Relaxed structures from a DFT study of SiMe3(NMe2) adsorbed on hydroxylated wurtzite ZnO(0001), with 5.6 bridging OH per nm²

They can include metastable forms and reference structures, such as a clean host or a free molecule. Learned potentials proposed many of the starting structures, and made any amorphous part.

A slab (C5H27NO54SiZn48), relaxed in r2SCAN+rVV10 with the first 54 atoms held:
136
Lattice="11.174 0 0 -5.587 9.677 0 0 0 33" pbc="T T F"
H 0.863 1.576 5
H 6.45 1.576 5
H 0.863 4.802 5
H 6.45 4.801 5
H 0.863 8.027 5
H 6.45 8.027 5
O 0.86 1.577 5.964
O 6.447 1.577 5.964
O 3.672 3.197 5.997
O 9.259 3.197 5.997
O 0.86 4.803 5.964
O 6.447 4.803 5.964
O -1.915 6.423 5.997
O 3.672 6.423 5.997
O 0.86 8.028 5.964
O 6.447 8.029 5.964
O -1.915 9.648 5.997
O 3.672 9.649 5.997
Zn 4.475 1.585 6.592
Zn 10.062 1.585 6.592
Zn 1.898 3.19 6.626
Zn 7.486 3.19 6.626
Zn -1.112 4.81 6.592
Zn 4.475 4.81 6.592
Zn -3.688 6.416 6.626
Zn 1.899 6.416 6.626
Zn -1.112 8.036 6.592
Zn 4.475 8.036 6.592
Zn -3.688 9.642 6.626
Zn 1.898 9.642 6.626
O 4.606 1.587 8.586
O 10.193 1.587 8.586
O 1.752 3.179 8.559
O 7.339 3.179 8.559
O -0.981 4.812 8.586
O 4.606 4.812 8.586
O 1.752 6.405 8.559
O 7.339 6.405 8.559
O -0.981 8.038 8.586
O 4.606 8.038 8.586
O -3.836 9.63 8.559
O 1.752 9.63 8.559
Zn 3.638 3.2 9.166
Zn 9.225 3.2 9.166
Zn -1.949 6.425 9.166
Zn 3.638 6.425 9.166
Zn -1.949 9.651 9.166
Zn 3.638 9.651 9.166
Zn 0.864 1.565 9.272
Zn 6.451 1.565 9.272
Zn 0.864 4.791 9.272
Zn 6.451 4.79 9.272
Zn 0.864 8.016 9.272
Zn 6.451 8.016 9.272
O 9.225 0.012 11.144
O 9.181 3.123 11.137
O -1.942 6.397 11.123
O 3.605 6.464 11.116
O 6.399 1.607 11.185
O 3.571 3.231 11.151
O 0.899 4.8 11.221
O 6.434 4.81 11.211
O 0.877 8.031 11.199
O 6.5 8.006 11.234
O -1.979 9.612 11.157
O 0.87 1.574 11.291
Zn 4.515 1.599 11.701
Zn -1.024 4.75 11.67
Zn 4.535 4.854 11.747
Zn 4.575 8.053 11.699
Zn 7.356 0.001 11.793
Zn -1 7.999 11.771
Zn 10.149 1.586 11.901
Zn 7.349 3.189 11.883
Zn 1.8 6.435 11.908
Zn 7.425 6.366 11.885
Zn -3.79 9.623 11.931
Zn 1.773 3.206 11.974
O 4.394 1.624 13.639
O -1.016 4.603 13.572
O 4.65 8.14 13.632
O 7.303 0.134 13.713
O 4.453 4.972 13.677
O -0.949 7.932 13.717
O 7.244 3.198 13.823
O 10.175 1.54 13.929
O 7.522 6.298 13.866
O 1.786 6.47 13.86
O 1.755 3.232 14.047
O -3.752 9.547 13.991
Zn 3.709 3.311 14.33
Zn 6.433 7.845 14.327
Zn -1.782 9.575 14.287
Zn 3.541 9.594 14.306
Zn 9.117 3.19 14.433
Zn 0.721 4.932 14.433
Zn -1.752 6.261 14.379
Zn 0.882 1.518 14.538
Zn 6.213 1.632 14.477
Zn 6.262 4.819 14.534
Zn 3.677 6.628 14.51
Zn 0.906 8.165 14.578
O 5.409 0.01 15.649
O 5.288 3.299 15.697
O 5.482 6.516 15.688
O 2.774 8.226 15.684
O -0.385 5.921 15.839
O 9.024 3.698 16.289
H -2.5 8.48 16.304
H 9.857 1.336 16.43
H -0.889 5.27 16.359
H 5.339 0.001 16.607
H 5.172 3.386 16.647
H 8.139 3.569 16.641
H 5.469 6.512 16.649
H 2.789 8.3 16.642
H -0.18 3.267 16.748
H 5.026 9.406 16.652
N 0.771 1.379 16.755
H 1.61 3.329 16.813
H -4.093 7.93 16.836
H 3.925 1.778 16.865
C 10.61 0.772 16.984
C -3.205 8.49 17.139
C 0.718 2.81 17.166
Si 1.988 0.519 17.771
C 3.516 1.572 17.857
H -2.73 7.918 17.943
H 10.324 0.808 18.041
H 0.651 2.92 18.256
H 4.286 1.042 18.427
H 3.329 2.521 18.365
C 1.298 0.322 19.503
H -5.062 9.231 19.559
H 0.885 1.246 19.912
H 2.113 0.011 20.162

A slab (C5H27NO54SiZn48), relaxed in r2SCAN+rVV10 with the first 54 atoms held:
136
Lattice="11.174 0 0 -5.587 9.677 0 0 0 33" pbc="T T F"
H 0.863 1.576 5
H 6.45 1.576 5
H 0.863 4.802 5
H 6.45 4.801 5
H 0.863 8.027 5
H 6.45 8.027 5
O 0.86 1.577 5.964
O 6.447 1.577 5.964
O 3.672 3.197 5.997
O 9.259 3.197 5.997
O 0.86 4.803 5.964
O 6.447 4.803 5.964
O -1.915 6.423 5.997
O 3.672 6.423 5.997
O 0.86 8.028 5.964
O 6.447 8.029 5.964
O -1.915 9.648 5.997
O 3.672 9.649 5.997
Zn 4.475 1.585 6.592
Zn 10.062 1.585 6.592
Zn 1.898 3.19 6.626
Zn 7.486 3.19 6.626
Zn -1.112 4.81 6.592
Zn 4.475 4.81 6.592
Zn -3.688 6.416 6.626
Zn 1.899 6.416 6.626
Zn -1.112 8.036 6.592
Zn 4.475 8.036 6.592
Zn -3.688 9.642 6.626
Zn 1.898 9.642 6.626
O 4.606 1.587 8.586
O 10.193 1.587 8.586
O 1.752 3.179 8.559
O 7.339 3.179 8.559
O -0.981 4.812 8.586
O 4.606 4.812 8.586
O 1.752 6.405 8.559
O 7.339 6.405 8.559
O -0.981 8.038 8.586
O 4.606 8.038 8.586
O -3.836 9.63 8.559
O 1.752 9.63 8.559
Zn 3.638 3.2 9.166
Zn 9.225 3.2 9.166
Zn -1.949 6.425 9.166
Zn 3.638 6.425 9.166
Zn -1.949 9.651 9.166
Zn 3.638 9.651 9.166
Zn 0.864 1.565 9.272
Zn 6.451 1.565 9.272
Zn 0.864 4.791 9.272
Zn 6.451 4.79 9.272
Zn 0.864 8.016 9.272
Zn 6.451 8.016 9.272
O 9.178 3.13 11.146
O 3.578 3.226 11.148
O -1.943 6.406 11.123
O 3.614 6.442 11.117
O 3.616 9.655 11.132
O 6.418 1.631 11.196
O 0.898 4.796 11.222
O 6.441 4.794 11.225
O 0.876 8.036 11.202
O 6.503 8.016 11.23
O -1.984 9.621 11.151
O 0.874 1.568 11.265
Zn 4.527 1.595 11.702
Zn -1.024 4.759 11.658
Zn 4.581 8.037 11.695
Zn 7.345 0.011 11.809
Zn 10.15 1.554 11.828
Zn 4.539 4.839 11.768
Zn -1.007 8.018 11.76
Zn 7.36 3.195 11.949
Zn 1.806 6.436 11.891
Zn 7.415 6.373 11.872
Zn 1.778 3.188 11.959
Zn -3.79 9.634 11.957
O 4.425 1.609 13.632
O -1.018 4.662 13.575
O 4.653 8.088 13.625
O 7.286 0.149 13.737
O 4.46 4.93 13.706
O -0.948 7.97 13.71
O 10.144 1.453 13.813
O 7.517 6.304 13.848
O 1.793 6.472 13.848
O 7.34 3.217 13.932
O 1.744 3.213 14.009
O -3.771 9.576 13.993
Zn 3.688 3.264 14.344
Zn -1.768 6.315 14.322
Zn 6.44 7.859 14.34
Zn 3.537 9.535 14.291
Zn -1.817 9.596 14.333
Zn 9.232 3.127 14.367
Zn 0.754 4.911 14.362
Zn 6.207 1.639 14.547
Zn 3.694 6.592 14.524
Zn 0.904 8.178 14.537
Zn 0.761 1.564 14.605
Zn 6.261 4.814 14.574
O 5.257 3.212 15.706
O 5.55 6.484 15.69
O 2.784 8.164 15.675
O -0.245 9.652 15.698
O -0.455 5.864 15.82
H 8.506 1.263 16.137
O -0.916 3.241 16.069
H -0.799 4.196 16.256
H -3.822 9.213 16.402
H -0.177 6.49 16.495
H 2.826 1.647 16.631
H 5.583 6.53 16.65
H 2.867 8.346 16.616
H 5.284 0.056 16.654
N 0.724 1.348 16.687
H 5.169 3.191 16.663
H 5.614 9.032 16.733
H 1.862 3.126 16.833
C -4.662 9.599 16.992
C 1.937 2.074 17.116
C 8.632 1.553 17.186
H 7.973 2.419 17.324
Si -0.764 2.124 17.603
H 8.257 0.738 17.808
H -4.439 9.425 18.048
H 0.229 4.427 18.087
H 2.085 2.012 18.203
C -0.427 3.718 18.597
H -1.382 4.237 18.738
H 4.691 9.606 19.033
C 10.538 0.982 19.182
H -0.017 3.521 19.589
H 0.323 1.016 19.713
H 9.793 1.387 19.878

A slab (C5H27NO54SiZn48), relaxed in r2SCAN+rVV10 with the first 54 atoms held:
136
Lattice="11.174 0 0 -5.587 9.677 0 0 0 33" pbc="T T F"
H 0.863 1.576 5
H 6.45 1.576 5
H 0.863 4.802 5
H 6.45 4.801 5
H 0.863 8.027 5
H 6.45 8.027 5
O 0.86 1.577 5.964
O 6.447 1.577 5.964
O 3.672 3.197 5.997
O 9.259 3.197 5.997
O 0.86 4.803 5.964
O 6.447 4.803 5.964
O -1.915 6.423 5.997
O 3.672 6.423 5.997
O 0.86 8.028 5.964
O 6.447 8.029 5.964
O -1.915 9.648 5.997
O 3.672 9.649 5.997
Zn 4.475 1.585 6.592
Zn 10.062 1.585 6.592
Zn 1.898 3.19 6.626
Zn 7.486 3.19 6.626
Zn -1.112 4.81 6.592
Zn 4.475 4.81 6.592
Zn -3.688 6.416 6.626
Zn 1.899 6.416 6.626
Zn -1.112 8.036 6.592
Zn 4.475 8.036 6.592
Zn -3.688 9.642 6.626
Zn 1.898 9.642 6.626
O 4.606 1.587 8.586
O 10.193 1.587 8.586
O 1.752 3.179 8.559
O 7.339 3.179 8.559
O -0.981 4.812 8.586
O 4.606 4.812 8.586
O 1.752 6.405 8.559
O 7.339 6.405 8.559
O -0.981 8.038 8.586
O 4.606 8.038 8.586
O -3.836 9.63 8.559
O 1.752 9.63 8.559
Zn 3.638 3.2 9.166
Zn 9.225 3.2 9.166
Zn -1.949 6.425 9.166
Zn 3.638 6.425 9.166
Zn -1.949 9.651 9.166
Zn 3.638 9.651 9.166
Zn 0.864 1.565 9.272
Zn 6.451 1.565 9.272
Zn 0.864 4.791 9.272
Zn 6.451 4.79 9.272
Zn 0.864 8.016 9.272
Zn 6.451 8.016 9.272
O 9.179 3.177 11.115
O -1.931 6.424 11.133
O 3.609 6.383 11.13
O 3.604 9.629 11.115
O 3.649 0.003 11.207
O 0.826 1.585 11.216
O 6.478 1.591 11.236
O 3.617 3.186 11.184
O 0.848 4.748 11.211
O 6.417 4.871 11.232
O 0.911 7.987 11.203
O 6.464 8.046 11.194
Zn -0.965 8.018 11.725
Zn 4.548 8.015 11.703
Zn 4.619 1.635 11.812
Zn 10.096 1.567 11.786
Zn -1.044 4.764 11.762
Zn 4.529 4.812 11.845
Zn 1.77 3.163 11.93
Zn 7.378 3.258 11.861
Zn 1.789 6.347 11.887
Zn 7.418 6.467 11.859
Zn 1.8 9.611 11.889
Zn -3.844 9.662 11.855
O 4.588 7.967 13.611
O 9.995 1.498 13.707
O -1.156 4.715 13.685
O -0.875 8.092 13.697
O 1.809 0.01 13.837
O 7.286 3.428 13.803
O 4.487 4.779 13.837
O 1.772 6.177 13.823
O -3.636 6.605 13.822
O 1.744 9.572 13.835
O 4.711 1.623 13.885
O 1.753 3.074 13.908
Zn -1.886 9.663 13.943
Zn 6.393 5.076 14.314
Zn -1.761 6.447 14.319
Zn 6.661 1.642 14.384
Zn 3.606 3.146 14.441
Zn 0.611 1.541 14.536
Zn 0.635 4.695 14.518
Zn 3.649 6.487 14.474
Zn 6.328 8.083 14.535
Zn 3.659 9.485 14.476
Zn 9.173 3.094 14.567
Zn 0.958 7.842 14.57
O 5.638 6.426 15.716
O -0.256 6.47 15.723
O 2.734 7.931 15.735
O 5.478 9.633 15.719
O -0.219 3.236 15.757
O 7.911 2.051 15.922
H -2.703 9.576 16.12
H 5.501 4.164 16.258
H 4.647 0.141 16.353
H 8.315 1.318 16.399
H 3.361 5.186 16.562
H 5.779 2.487 16.741
N 3.733 3.116 16.737
H -0.429 3.35 16.688
H 5.802 6.398 16.662
H -0.388 6.47 16.675
H 2.808 7.844 16.689
H 5.423 9.582 16.676
C 3.672 0.115 16.851
C 5.177 3.375 16.936
H 1.916 4.196 16.87
C 2.972 4.325 17.114
H 0.84 1.817 17.29
H -1.896 8.953 17.553
Si 3.278 1.699 17.747
H 5.39 3.715 17.958
C 1.471 1.761 18.178
H 3.069 4.556 18.185
H 1.216 0.847 18.723
H 1.233 2.607 18.826
H 5.312 1.558 19.206
C 4.247 1.747 19.35
H 4.142 2.701 19.873
H 3.858 0.97 20.014

A slab (C5H27NO54SiZn48), relaxed in r2SCAN+rVV10 with the first 54 atoms held:
136
Lattice="11.174 0 0 -5.587 9.677 0 0 0 33" pbc="T T F"
H 0.863 1.576 5
H 6.45 1.576 5
H 0.863 4.802 5
H 6.45 4.801 5
H 0.863 8.027 5
H 6.45 8.027 5
O 0.86 1.577 5.964
O 6.447 1.577 5.964
O 3.672 3.197 5.997
O 9.259 3.197 5.997
O 0.86 4.803 5.964
O 6.447 4.803 5.964
O -1.915 6.423 5.997
O 3.672 6.423 5.997
O 0.86 8.028 5.964
O 6.447 8.029 5.964
O -1.915 9.648 5.997
O 3.672 9.649 5.997
Zn 4.475 1.585 6.592
Zn 10.062 1.585 6.592
Zn 1.898 3.19 6.626
Zn 7.486 3.19 6.626
Zn -1.112 4.81 6.592
Zn 4.475 4.81 6.592
Zn -3.688 6.416 6.626
Zn 1.899 6.416 6.626
Zn -1.112 8.036 6.592
Zn 4.475 8.036 6.592
Zn -3.688 9.642 6.626
Zn 1.898 9.642 6.626
O 4.606 1.587 8.586
O 10.193 1.587 8.586
O 1.752 3.179 8.559
O 7.339 3.179 8.559
O -0.981 4.812 8.586
O 4.606 4.812 8.586
O 1.752 6.405 8.559
O 7.339 6.405 8.559
O -0.981 8.038 8.586
O 4.606 8.038 8.586
O -3.836 9.63 8.559
O 1.752 9.63 8.559
Zn 3.638 3.2 9.166
Zn 9.225 3.2 9.166
Zn -1.949 6.425 9.166
Zn 3.638 6.425 9.166
Zn -1.949 9.651 9.166
Zn 3.638 9.651 9.166
Zn 0.864 1.565 9.272
Zn 6.451 1.565 9.272
Zn 0.864 4.791 9.272
Zn 6.451 4.79 9.272
Zn 0.864 8.016 9.272
Zn 6.451 8.016 9.272
O 3.581 3.195 11.127
O 9.166 3.191 11.127
O -2.006 6.416 11.127
O 3.58 6.421 11.127
O -2.006 9.644 11.13
O 3.586 9.644 11.124
O 0.891 1.574 11.232
O 6.471 1.574 11.229
O 0.887 4.803 11.23
O 6.474 4.798 11.23
O 0.884 8.026 11.229
O 6.478 8.026 11.232
Zn 4.555 1.582 11.676
Zn 10.146 1.581 11.674
Zn -1.031 4.803 11.674
Zn 4.556 4.809 11.674
Zn -1.032 8.029 11.677
Zn 4.56 8.031 11.673
Zn 1.783 9.639 11.95
Zn 1.78 3.191 11.957
Zn 7.366 3.184 11.96
Zn 1.779 6.417 11.96
Zn 7.367 6.41 11.957
Zn -3.806 9.639 11.966
O 4.527 1.59 13.603
O 10.131 1.579 13.599
O -1.055 4.795 13.6
O 4.532 4.814 13.6
O -1.06 8.02 13.604
O 4.544 8.03 13.599
O 1.811 9.64 13.947
O 1.795 3.199 13.966
O 7.381 3.179 13.969
O 1.794 6.425 13.969
O 7.382 6.405 13.967
O -3.79 9.641 13.984
Zn 3.712 3.205 14.304
Zn 9.297 3.184 14.308
Zn -1.875 6.404 14.304
Zn 3.711 6.425 14.308
Zn -1.861 9.644 14.302
Zn 3.719 9.643 14.301
Zn 0.68 1.585 14.562
Zn 6.261 1.563 14.571
Zn 0.672 4.808 14.566
Zn 6.259 4.798 14.566
Zn 0.674 8.042 14.571
Zn 6.267 8.02 14.562
O -0.32 3.187 15.701
O 5.273 3.209 15.7
O -0.313 6.402 15.7
O 5.266 6.423 15.702
O -0.275 9.645 15.672
O 5.247 9.643 15.715
H 3.152 1.631 16.567
H -2.415 7.983 16.573
H -0.433 9.65 16.632
H -0.448 3.192 16.653
H 5.143 3.238 16.651
H -0.444 6.377 16.651
H 5.137 6.423 16.654
H 5.049 9.643 16.655
H 1.479 1.402 17.096
H -4.091 8.19 17.105
C 2.511 1.502 17.446
C -3.056 8.107 17.453
H 2.567 2.419 18.038
H -2.986 7.193 18.049
Si -2.591 9.648 18.397
H 6.419 1.243 18.539
H 0.853 8.43 18.549
N -0.852 9.66 18.564
H 4.865 2.074 18.668
H -0.686 7.572 18.673
C 5.419 1.191 18.988
C -0.149 8.465 18.994
H -4.552 9.639 19.928
H 5.54 1.244 20.081
H -0.032 8.416 20.087
C -3.466 9.646 20.056
H 2.376 0.854 20.644
H -3.201 8.765 20.648

A slab (H12O54Zn48), relaxed in r2SCAN+rVV10 with the first 54 atoms held:
114
Lattice="11.174 0 0 -5.587 9.677 0 0 0 29" pbc="T T F"
H 0.863 1.576 5
H 6.45 1.576 5
H 0.863 4.802 5
H 6.45 4.801 5
H 0.863 8.027 5
H 6.45 8.027 5
O 0.86 1.577 5.964
O 6.447 1.577 5.964
O 3.672 3.197 5.997
O 9.259 3.197 5.997
O 0.86 4.803 5.964
O 6.447 4.803 5.964
O -1.915 6.423 5.997
O 3.672 6.423 5.997
O 0.86 8.028 5.964
O 6.447 8.029 5.964
O -1.915 9.648 5.997
O 3.672 9.649 5.997
Zn 4.475 1.585 6.592
Zn 10.062 1.585 6.592
Zn 1.898 3.19 6.626
Zn 7.486 3.19 6.626
Zn -1.112 4.81 6.592
Zn 4.475 4.81 6.592
Zn -3.688 6.416 6.626
Zn 1.899 6.416 6.626
Zn -1.112 8.036 6.592
Zn 4.475 8.036 6.592
Zn -3.688 9.642 6.626
Zn 1.898 9.642 6.626
O 4.606 1.587 8.586
O 10.193 1.587 8.586
O 1.752 3.179 8.559
O 7.339 3.179 8.559
O -0.981 4.812 8.586
O 4.606 4.812 8.586
O 1.752 6.405 8.559
O 7.339 6.405 8.559
O -0.981 8.038 8.586
O 4.606 8.038 8.586
O -3.836 9.63 8.559
O 1.752 9.63 8.559
Zn 3.638 3.2 9.166
Zn 9.225 3.2 9.166
Zn -1.949 6.425 9.166
Zn 3.638 6.425 9.166
Zn -1.949 9.651 9.166
Zn 3.638 9.651 9.166
Zn 0.864 1.565 9.272
Zn 6.451 1.565 9.272
Zn 0.864 4.791 9.272
Zn 6.451 4.79 9.272
Zn 0.864 8.016 9.272
Zn 6.451 8.016 9.272
O 9.165 3.134 11.13
O 3.595 3.231 11.145
O -1.942 6.4 11.12
O 3.609 6.449 11.118
O -1.968 9.609 11.149
O 3.614 9.662 11.136
O 6.415 1.617 11.193
O 0.889 4.819 11.214
O 6.441 4.801 11.218
O 0.877 8.037 11.199
O 6.497 7.994 11.23
O 0.869 1.569 11.32
Zn 4.532 1.591 11.709
Zn -1.034 4.754 11.683
Zn 4.571 8.041 11.709
Zn 7.34 0.002 11.831
Zn 10.099 1.575 11.84
Zn 4.55 4.856 11.774
Zn -0.995 7.993 11.783
Zn 1.797 3.243 11.913
Zn 7.35 3.193 11.938
Zn 1.803 6.448 11.915
Zn 7.43 6.357 11.896
Zn -3.768 9.588 11.9
O 4.388 1.598 13.634
O -1.022 4.583 13.576
O 4.654 8.126 13.634
O 4.462 4.954 13.708
O -0.954 7.929 13.722
O 7.282 0.133 13.754
O 10.132 1.5 13.862
O 7.276 3.205 13.89
O -3.637 6.298 13.865
O 1.793 6.476 13.86
O 1.761 3.248 13.993
O -3.764 9.555 14.002
Zn 0.847 1.557 14.107
Zn 3.711 3.28 14.347
Zn -1.79 9.561 14.34
Zn 3.531 9.567 14.338
Zn 0.718 4.938 14.434
Zn -1.744 6.254 14.393
Zn 6.433 7.834 14.356
Zn 6.192 1.632 14.529
Zn 9.151 3.171 14.506
Zn 3.684 6.619 14.524
Zn 6.267 4.813 14.58
Zn 0.89 8.151 14.614
O 5.25 3.22 15.708
O 5.543 6.504 15.694
O 2.798 8.207 15.696
O -0.228 9.659 15.692
O -0.371 5.923 15.824
O -1.627 3.503 16.331
H -0.771 5.2 16.349
H -0.333 9.629 16.646
H 5.129 3.197 16.661
H 5.59 6.567 16.652
H 2.87 8.279 16.651
H 8.959 3.107 16.975
